Relaxed surfaces of Sr3Bi2O (Cmcm)

Miller indices refer to the conventional cell with roughly a = 3.9 Å, b = 26.0 Å, c = 7.4 Å. A slab's termination, or an adsorbate's site, needn't be the most stable one. Unless it was free, the lattice is the bulk crystal's, which may come from another functional.

A (150) slab (12 Bi, 6 O and 18 Sr atoms), relaxed in RPBE with the first 12 atoms held:
36
Lattice="7.5698 0 0 0 16.4929 0 0 0 23.3228" pbc="T T F"
O 5.677 0.497 10.878
Bi 5.677 11.024 11.357
Bi 5.677 4.795 11.637
Sr 0.023 8.026 11.586
Sr 3.762 8.026 11.586
Sr 5.677 14.635 11.595
Sr 3.808 1.628 11.737
Sr 7.547 1.628 11.737
Bi 1.892 4.86 11.686
Sr 1.892 11.512 11.728
Bi 1.892 15.124 11.966
O 1.892 9.158 12.445
O 5.677 2.79 8.006
Bi 5.677 13.112 8.368
Sr 5.677 0.514 8.465
Sr 3.839 4.003 8.487
Sr 7.516 4.003 8.487
Sr 0.02 10.275 8.463
Sr 3.765 10.275 8.463
Bi 1.892 7.105 8.626
Bi 5.677 7.037 8.69
Sr 1.892 13.857 8.696
Bi 1.892 0.893 8.801
O 1.892 11.478 9.175
O 5.677 14.669 14.148
Bi 5.677 8.761 14.521
Bi 1.892 2.617 14.633
Sr 5.677 12.29 14.626
Bi 5.677 2.549 14.696
Sr 0.054 5.652 14.836
Sr 3.731 5.652 14.836
Sr 1.892 9.141 14.857
Sr 3.805 15.872 14.86
Sr 7.55 15.872 14.86
Bi 1.892 13.035 14.955
O 1.892 6.865 15.317

A (150) slab (12 Bi, 6 O and 18 Sr atoms), relaxed in RPBE with the first 23 atoms held:
36
Lattice="7.5698 0 0 0 16.4929 0 0 0 23.3228" pbc="T T F"
O 5.677 2.79 6.756
Bi 5.677 13.112 7.118
Sr 5.677 0.514 7.215
Sr 3.839 4.003 7.237
Sr 7.516 4.003 7.237
Sr 0.02 10.275 7.213
Sr 3.765 10.275 7.213
Bi 5.677 7.037 7.44
Bi 1.892 7.105 7.376
Sr 1.892 13.857 7.446
Bi 1.892 0.893 7.551
O 1.892 11.478 7.925
O 5.677 0.497 9.628
Bi 5.677 11.024 10.107
Sr 0.023 8.026 10.336
Sr 3.762 8.026 10.336
Sr 5.677 14.635 10.345
Bi 5.677 4.795 10.387
Bi 1.892 4.86 10.436
Sr 3.808 1.628 10.487
Sr 7.547 1.628 10.487
Sr 1.892 11.512 10.478
Bi 1.892 15.124 10.716
O 1.892 9.238 11.159
O 5.677 14.68 12.898
Bi 5.677 8.77 13.26
Bi 1.892 2.629 13.383
Bi 5.677 2.567 13.438
Sr 5.677 12.298 13.377
Sr 0.054 5.666 13.578
Sr 3.731 5.666 13.578
Sr 1.892 9.169 13.587
Sr 3.803 15.879 13.61
Sr 7.552 15.879 13.61
Bi 1.892 13.048 13.72
O 1.892 6.891 14.034

A (150) slab with N added as an adsorbate (12 Bi, 1 N, 6 O and 18 Sr atoms), relaxed in RPBE with the first 23 atoms held:
37
Lattice="7.5698 0 0 0 16.4929 0 0 0 23.3228" pbc="T T F"
O 5.677 2.79 6.756
Bi 5.677 13.112 7.118
Sr 5.677 0.514 7.215
Sr 3.839 4.003 7.237
Sr 7.516 4.003 7.237
Sr 0.02 10.275 7.213
Sr 3.765 10.275 7.213
Bi 5.677 7.037 7.44
Bi 1.892 7.105 7.376
Sr 1.892 13.857 7.446
Bi 1.892 0.893 7.551
O 1.892 11.478 7.925
O 5.677 0.497 9.628
Bi 5.677 11.024 10.107
Sr 0.023 8.026 10.336
Sr 3.762 8.026 10.336
Sr 5.677 14.635 10.345
Bi 5.677 4.795 10.387
Bi 1.892 4.86 10.436
Sr 3.808 1.628 10.487
Sr 7.547 1.628 10.487
Sr 1.892 11.512 10.478
Bi 1.892 15.124 10.716
O 1.896 9.241 11.164
O 5.743 14.613 12.863
N 3.724 1.635 13.041
Bi 1.822 2.737 13.258
Bi 5.686 8.76 13.271
Sr 5.748 12.256 13.369
Bi 5.72 2.492 13.597
Sr 3.744 5.707 13.593
Sr 0.051 5.793 13.57
Sr 1.929 9.223 13.589
Sr 0.021 15.813 13.568
Sr 3.843 15.77 13.649
Bi 1.895 12.971 13.764
O 1.915 6.945 14.048

A (150) slab with N added as an adsorbate (12 Bi, 1 N, 6 O and 18 Sr atoms), relaxed in RPBE with the first 23 atoms held:
37
Lattice="7.5698 0 0 0 16.4929 0 0 0 23.3228" pbc="T T F"
O 5.677 2.79 6.756
Bi 5.677 13.112 7.118
Sr 5.677 0.514 7.215
Sr 3.839 4.003 7.237
Sr 7.516 4.003 7.237
Sr 0.02 10.275 7.213
Sr 3.765 10.275 7.213
Bi 5.677 7.037 7.44
Bi 1.892 7.105 7.376
Sr 1.892 13.857 7.446
Bi 1.892 0.893 7.551
O 1.892 11.478 7.925
O 5.677 0.497 9.628
Bi 5.677 11.024 10.107
Sr 0.023 8.026 10.336
Sr 3.762 8.026 10.336
Sr 5.677 14.635 10.345
Bi 5.677 4.795 10.387
Bi 1.892 4.86 10.436
Sr 3.808 1.628 10.487
Sr 7.547 1.628 10.487
Sr 1.892 11.512 10.478
Bi 1.892 15.124 10.716
O 1.893 9.249 11.189
O 5.667 14.634 12.951
Bi 1.916 2.786 13.273
Bi 5.676 8.799 13.261
Bi 5.66 2.709 13.391
Sr 5.661 12.342 13.377
Sr 0.038 5.732 13.622
Sr 3.742 5.748 13.63
Sr 1.892 9.183 13.613
Bi 1.875 12.996 13.628
Sr 0.015 15.909 13.706
Sr 3.753 15.909 13.726
O 1.884 6.943 14.094
N 1.881 14.809 14.769

A (150) slab with N added as an adsorbate (12 Bi, 1 N, 6 O and 18 Sr atoms), relaxed in RPBE with the first 23 atoms held:
37
Lattice="7.5698 0 0 0 16.4929 0 0 0 23.3228" pbc="T T F"
O 5.677 2.79 6.756
Bi 5.677 13.112 7.118
Sr 5.677 0.514 7.215
Sr 3.839 4.003 7.237
Sr 7.516 4.003 7.237
Sr 0.02 10.275 7.213
Sr 3.765 10.275 7.213
Bi 5.677 7.037 7.44
Bi 1.892 7.105 7.376
Sr 1.892 13.857 7.446
Bi 1.892 0.893 7.551
O 1.892 11.478 7.925
O 5.677 0.497 9.628
Bi 5.677 11.024 10.107
Sr 0.023 8.026 10.336
Sr 3.762 8.026 10.336
Sr 5.677 14.635 10.345
Bi 5.677 4.795 10.387
Bi 1.892 4.86 10.436
Sr 3.808 1.628 10.487
Sr 7.547 1.628 10.487
Sr 1.892 11.512 10.478
Bi 1.892 15.124 10.716
O 1.896 9.241 11.161
N 5.558 0.968 12.761
O 5.647 14.464 12.857
Bi 5.654 8.76 13.267
Bi 1.645 2.826 13.406
Bi 5.953 2.955 13.379
Sr 5.705 12.223 13.411
Sr 3.848 15.84 13.509
Sr 7.404 15.897 13.488
Sr 3.681 5.804 13.577
Sr 1.954 9.341 13.58
Sr 0.05 5.961 13.691
Bi 1.844 13.032 13.71
O 1.924 7.074 14.119

A (150) slab (12 Bi, 6 O and 18 Sr atoms), relaxed in RPBE with the first 23 atoms held:
36
Lattice="7.5698 0 0 0 16.4929 0 0 0 23.3228" pbc="T T F"
O 5.677 2.79 6.756
Bi 5.677 13.112 7.118
Sr 5.677 0.514 7.215
Sr 3.839 4.003 7.237
Sr 7.516 4.003 7.237
Sr 0.02 10.275 7.213
Sr 3.765 10.275 7.213
Bi 5.677 7.037 7.44
Bi 1.892 7.105 7.376
Sr 1.892 13.857 7.446
Bi 1.892 0.893 7.551
O 1.892 11.478 7.925
O 5.677 0.497 9.628
Bi 5.677 11.024 10.107
Sr 0.023 8.026 10.336
Sr 3.762 8.026 10.336
Sr 5.677 14.635 10.345
Bi 5.677 4.795 10.387
Bi 1.892 4.86 10.436
Sr 3.808 1.628 10.487
Sr 7.547 1.628 10.487
Sr 1.892 11.512 10.478
Bi 1.892 15.124 10.716
O 1.89 9.23 11.157
O 5.682 14.651 12.901
Bi 5.675 8.742 13.265
Sr 5.693 12.281 13.377
Bi 5.676 2.501 13.508
Bi 1.901 2.555 13.471
Sr 0.059 5.614 13.585
Sr 3.73 5.622 13.588
Sr 1.891 9.136 13.587
Sr 3.806 15.854 13.622
Sr 7.557 15.855 13.62
Bi 1.897 13.021 13.712
O 1.891 6.854 14.032

A (150) slab with H added as an adsorbate (12 Bi, 1 H, 6 O and 18 Sr atoms), relaxed in RPBE with the first 23 atoms held:
37
Lattice="7.5698 0 0 0 16.4929 0 0 0 23.3228" pbc="T T F"
O 5.677 2.79 6.756
Bi 5.677 13.112 7.118
Sr 5.677 0.514 7.215
Sr 3.839 4.003 7.237
Sr 7.516 4.003 7.237
Sr 0.02 10.275 7.213
Sr 3.765 10.275 7.213
Bi 5.677 7.037 7.44
Bi 1.892 7.105 7.376
Sr 1.892 13.857 7.446
Bi 1.892 0.893 7.551
O 1.892 11.478 7.925
O 5.677 0.497 9.628
Bi 5.677 11.024 10.107
Sr 0.023 8.026 10.336
Sr 3.762 8.026 10.336
Sr 5.677 14.635 10.345
Bi 5.677 4.795 10.387
Bi 1.892 4.86 10.436
Sr 3.808 1.628 10.487
Sr 7.547 1.628 10.487
Sr 1.892 11.512 10.478
Bi 1.892 15.124 10.716
O 1.892 9.213 11.23
O 5.677 14.534 12.903
Bi 5.677 8.513 13.341
Sr 0.021 5.247 13.44
Sr 3.763 5.251 13.44
Sr 5.677 12.176 13.365
Sr 1.888 9.144 13.572
Bi 1.893 2.278 13.727
Bi 5.675 2.278 13.687
Sr 3.797 15.724 13.67
Sr 7.556 15.725 13.668
Bi 1.893 12.858 13.751
O 1.89 6.639 14.384
H 1.892 6.627 15.356

A (150) slab with H added as an adsorbate (12 Bi, 1 H, 6 O and 18 Sr atoms), relaxed in RPBE with the first 23 atoms held:
37
Lattice="7.5698 0 0 0 16.4929 0 0 0 23.3228" pbc="T T F"
O 5.677 2.79 6.756
Bi 5.677 13.112 7.118
Sr 5.677 0.514 7.215
Sr 3.839 4.003 7.237
Sr 7.516 4.003 7.237
Sr 0.02 10.275 7.213
Sr 3.765 10.275 7.213
Bi 5.677 7.037 7.44
Bi 1.892 7.105 7.376
Sr 1.892 13.857 7.446
Bi 1.892 0.893 7.551
O 1.892 11.478 7.925
O 5.677 0.497 9.628
Bi 5.677 11.024 10.107
Sr 0.023 8.026 10.336
Sr 3.762 8.026 10.336
Sr 5.677 14.635 10.345
Bi 5.677 4.795 10.387
Bi 1.892 4.86 10.436
Sr 3.808 1.628 10.487
Sr 7.547 1.628 10.487
Sr 1.892 11.512 10.478
Bi 1.892 15.124 10.716
O 1.893 9.228 11.151
O 5.679 14.666 12.764
Bi 5.678 8.806 13.236
Bi 1.891 2.788 13.314
Bi 5.678 2.804 13.285
Sr 5.685 12.366 13.382
Sr 1.896 9.279 13.579
Bi 1.895 13.078 13.625
Sr 0.048 5.804 13.659
Sr 3.737 5.804 13.659
Sr 3.93 15.842 13.835
Sr 7.43 15.844 13.835
O 1.893 7.012 14.088
H 5.68 15.89 15.433

A (150) slab with OH added as an adsorbate (12 Bi, 1 H, 7 O and 18 Sr atoms), relaxed in RPBE with the first 23 atoms held:
38
Lattice="7.5698 0 0 0 16.4929 0 0 0 23.3228" pbc="T T F"
O 5.677 2.79 6.756
Bi 5.677 13.112 7.118
Sr 5.677 0.514 7.215
Sr 3.839 4.003 7.237
Sr 7.516 4.003 7.237
Sr 0.02 10.275 7.213
Sr 3.765 10.275 7.213
Bi 5.677 7.037 7.44
Bi 1.892 7.105 7.376
Sr 1.892 13.857 7.446
Bi 1.892 0.893 7.551
O 1.892 11.478 7.925
O 5.677 0.497 9.628
Bi 5.677 11.024 10.107
Sr 0.023 8.026 10.336
Sr 3.762 8.026 10.336
Sr 5.677 14.635 10.345
Bi 5.677 4.795 10.387
Bi 1.892 4.86 10.436
Sr 3.808 1.628 10.487
Sr 7.547 1.628 10.487
Sr 1.892 11.512 10.478
Bi 1.892 15.124 10.716
O 1.892 9.227 11.151
O 5.679 14.658 12.758
Bi 5.677 8.805 13.238
Bi 1.891 2.792 13.324
Bi 5.679 2.824 13.272
Sr 5.68 12.366 13.381
Sr 1.893 9.282 13.579
Bi 1.894 13.063 13.628
Sr 0.048 5.81 13.654
Sr 3.735 5.808 13.652
Sr 7.428 15.831 13.848
Sr 3.931 15.832 13.852
O 1.893 7.017 14.096
O 5.682 15.893 15.498
H 5.682 16.262 16.391

A (150) slab with OH added as an adsorbate (12 Bi, 1 H, 7 O and 18 Sr atoms), relaxed in RPBE with the first 23 atoms held:
38
Lattice="7.5698 0 0 0 16.4929 0 0 0 23.3228" pbc="T T F"
O 5.677 2.79 6.756
Bi 5.677 13.112 7.118
Sr 5.677 0.514 7.215
Sr 3.839 4.003 7.237
Sr 7.516 4.003 7.237
Sr 0.02 10.275 7.213
Sr 3.765 10.275 7.213
Bi 5.677 7.037 7.44
Bi 1.892 7.105 7.376
Sr 1.892 13.857 7.446
Bi 1.892 0.893 7.551
O 1.892 11.478 7.925
O 5.677 0.497 9.628
Bi 5.677 11.024 10.107
Sr 0.023 8.026 10.336
Sr 3.762 8.026 10.336
Sr 5.677 14.635 10.345
Bi 5.677 4.795 10.387
Bi 1.892 4.86 10.436
Sr 3.808 1.628 10.487
Sr 7.547 1.628 10.487
Sr 1.892 11.512 10.478
Bi 1.892 15.124 10.716
O 1.892 9.225 11.154
O 5.678 14.766 12.667
Bi 5.679 8.85 13.246
Bi 1.906 2.767 13.342
Bi 5.669 2.753 13.367
Sr 0.046 5.795 13.645
Sr 1.888 9.274 13.574
Bi 1.895 13.082 13.618
Sr 3.742 5.807 13.651
Sr 5.68 12.596 13.667
Sr 3.929 15.795 13.841
Sr 7.428 15.795 13.841
O 1.891 7.002 14.088
O 5.68 14.804 15.366
H 5.677 14.759 16.333
